Relaxed structures: Cs2LiCrH6

In Cs2LiCrH6, the spins of the Cr atoms were started parallel, alternating in sign from one plane of Cr to the next, or absent. Indices refer to the conventional cell of the ordered crystal (P-3m1). On the hexagonal axes of the simpler crystal in which Li and Cr aren't told apart, (0001) is of the type {0001}, (10-10) is of the type {10-10} and (10-11) is of the type {10-11}. The atoms, the lattice and the sizes of the moments relaxed in each state.

Cs2LiCrH6 (P-3m1), spins ferromagnetic, relaxed in r2SCAN (VASP):
{"group": "P-3m1", "cell": {"a": 6.26, "c": 4.996}, "sites": [["Cr", "1b", 0, 0, 0.5], ["Cs", "2d", "1/3", "2/3", 0.2361], ["H", "6i", 0.1273, 0.2547, 0.7144], ["Li", "1a", 0, 0, 0]]}

Cs2LiCrH6 (P-3m1), spins ferromagnetic, relaxed in PBEsol (VASP):
{"group": "P-3m1", "cell": {"a": 6.146, "c": 4.976}, "sites": [["Cr", "1b", 0, 0, 0.5], ["Cs", "2d", "1/3", "2/3", 0.2377], ["H", "6i", 0.1288, 0.2576, 0.7141], ["Li", "1a", 0, 0, 0]]}

Cs2LiCrH6 (P-3m1), spins ferromagnetic, relaxed in LDA (Quantum ESPRESSO):
{"group": "P-3m1", "cell": {"a": 6.013, "c": 4.879}, "sites": [["Cr", "1b", 0, 0, 0.5], ["Cs", "2d", "1/3", "2/3", 0.2268], ["H", "6i", 0.1309, 0.2618, 0.7168], ["Li", "1a", 0, 0, 0]]}

Cs2LiCrH6 (P-3m1), spins ferromagnetic, relaxed in SOGGA (VASP):
{"group": "P-3m1", "cell": {"a": 6.12, "c": 4.964}, "sites": [["Cr", "1b", 0, 0, 0.5], ["Cs", "2d", "1/3", "2/3", 0.2375], ["H", "6i", 0.1294, 0.2587, 0.7147], ["Li", "1a", 0, 0, 0]]}

Cs2LiCrH6 (P-3m1), spins alternating (0001) planes, relaxed in r2SCAN (VASP):
{"group": "P-3m1", "cell": {"a": 6.26, "c": 4.997}, "sites": [["Cr", "1b", 0, 0, 0.5], ["Cs", "2d", "1/3", "2/3", 0.2363], ["H", "6i", 0.1273, 0.8727, 0.7145], ["Li", "1a", 0, 0, 0]]}

Cs2LiCrH6 (P-3m1), spins alternating (0001) planes, relaxed in PBEsol (VASP):
{"group": "P-3m1", "cell": {"a": 6.146, "c": 4.977}, "sites": [["Cr", "1b", 0, 0, 0.5], ["Cs", "2d", "1/3", "2/3", 0.7621], ["H", "6i", 0.1288, 0.2575, 0.2857], ["Li", "1a", 0, 0, 0]]}

Cs2LiCrH6 (P-3m1), spins alternating (0001) planes, relaxed in SOGGA (VASP):
{"group": "P-3m1", "cell": {"a": 6.12, "c": 4.964}, "sites": [["Cr", "1b", 0, 0, 0.5], ["Cs", "2d", "1/3", "2/3", 0.7622], ["H", "6i", 0.1293, 0.2586, 0.2852], ["Li", "1a", 0, 0, 0]]}

Cs2LiCrH6 (started in P-3m1), spins alternating (10-10) planes, relaxed in r2SCAN (VASP):
{"group": "C2/m", "cell": {"a": 10.832, "b": 6.255, "c": 4.996, "beta": 90.02}, "sites": [["Cr", "2c", 0, 0, 0.5], ["Cs", "4i", 0.1666, 0.5, 0.2359], ["H", "4i", 0.1275, 0, 0.2857], ["H", "8j", 0.0637, 0.1911, 0.7144], ["Li", "2a", 0, 0, 0]]}

Cs2LiCrH6 (started in P-3m1), spins alternating (10-10) planes, relaxed in PBEsol (VASP):
{"group": "C2/m", "cell": {"a": 10.644, "b": 6.146, "c": 4.976, "beta": 90.01}, "sites": [["Cr", "2c", 0, 0, 0.5], ["Cs", "4i", 0.1666, 0.5, 0.2379], ["H", "4i", 0.1288, 0, 0.2859], ["H", "8j", 0.0644, 0.1932, 0.7142], ["Li", "2a", 0, 0, 0]]}

Cs2LiCrH6 (started in P-3m1), spins alternating (10-10) planes, relaxed in SOGGA (VASP):
{"group": "C2/m", "cell": {"a": 10.599, "b": 6.12, "c": 4.963, "beta": 90.01}, "sites": [["Cr", "2c", 0, 0, 0.5], ["Cs", "4i", 0.1667, 0.5, 0.2377], ["H", "4i", 0.1294, 0, 0.2854], ["H", "8j", 0.0647, 0.194, 0.7147], ["Li", "2a", 0, 0, 0]]}

Cs2LiCrH6 (started in P-3m1), spins alternating (10-11) planes, relaxed in r2SCAN (VASP):
{"group": "C2/m", "cell": {"a": 10.833, "b": 6.258, "c": 4.999, "beta": 90.1}, "sites": [["Cr", "2c", 0, 0, 0.5], ["Cs", "4i", 0.1667, 0.5, 0.7639], ["H", "4i", 0.1274, 0, 0.7149], ["H", "8j", 0.0637, 0.191, 0.2858], ["Li", "2a", 0, 0, 0]]}

Cs2LiCrH6 (P-3m1), spins alternating (10-11) planes, relaxed in PBEsol (VASP):
{"group": "P-3m1", "cell": {"a": 6.146, "c": 4.977}, "sites": [["Cr", "1b", 0, 0, 0.5], ["Cs", "2d", "1/3", "2/3", 0.762], ["H", "6i", 0.1288, 0.2575, 0.2857], ["Li", "1a", 0, 0, 0]]}

Cs2LiCrH6 (started in P-3m1), spins alternating (10-11) planes, relaxed in SOGGA (VASP):
{"group": "C2/m", "cell": {"a": 10.6, "b": 6.12, "c": 4.965, "beta": 90.01}, "sites": [["Cr", "2c", 0, 0, 0.5], ["Cs", "4i", 0.1667, 0.5, 0.238], ["H", "4i", 0.1293, 0, 0.2852], ["H", "8j", 0.0647, 0.194, 0.7148], ["Li", "2a", 0, 0, 0]]}

Cs2LiCrH6 (P-3m1), no spin, relaxed in r2SCAN (VASP):
{"group": "P-3m1", "cell": {"a": 6.262, "c": 4.934}, "sites": [["Cr", "1b", 0, 0, 0.5], ["Cs", "2d", "1/3", "2/3", 0.2345], ["H", "6i", 0.1273, 0.2547, 0.7073], ["Li", "1a", 0, 0, 0]]}

Cs2LiCrH6 (P-3m1), no spin, relaxed in PBEsol (VASP):
{"group": "P-3m1", "cell": {"a": 6.14, "c": 4.952}, "sites": [["Cr", "1b", 0, 0, 0.5], ["Cs", "2d", "1/3", "2/3", 0.2469], ["H", "6i", 0.1277, 0.2554, 0.7115], ["Li", "1a", 0, 0, 0]]}

Cs2LiCrH6 (P-3m1), no spin, relaxed in LDA (Quantum ESPRESSO):
{"group": "P-3m1", "cell": {"a": 6.006, "c": 4.857}, "sites": [["Cr", "1b", 0, 0, 0.5], ["Cs", "2d", "1/3", "2/3", 0.2348], ["H", "6i", 0.13, 0.26, 0.7143], ["Li", "1a", 0, 0, 0]]}

Cs2LiCrH6 (P-3m1), no spin, relaxed in SOGGA (VASP):
{"group": "P-3m1", "cell": {"a": 6.112, "c": 4.941}, "sites": [["Cr", "1b", 0, 0, 0.5], ["Cs", "2d", "1/3", "2/3", 0.2474], ["H", "6i", 0.1283, 0.2566, 0.712], ["Li", "1a", 0, 0, 0]]}
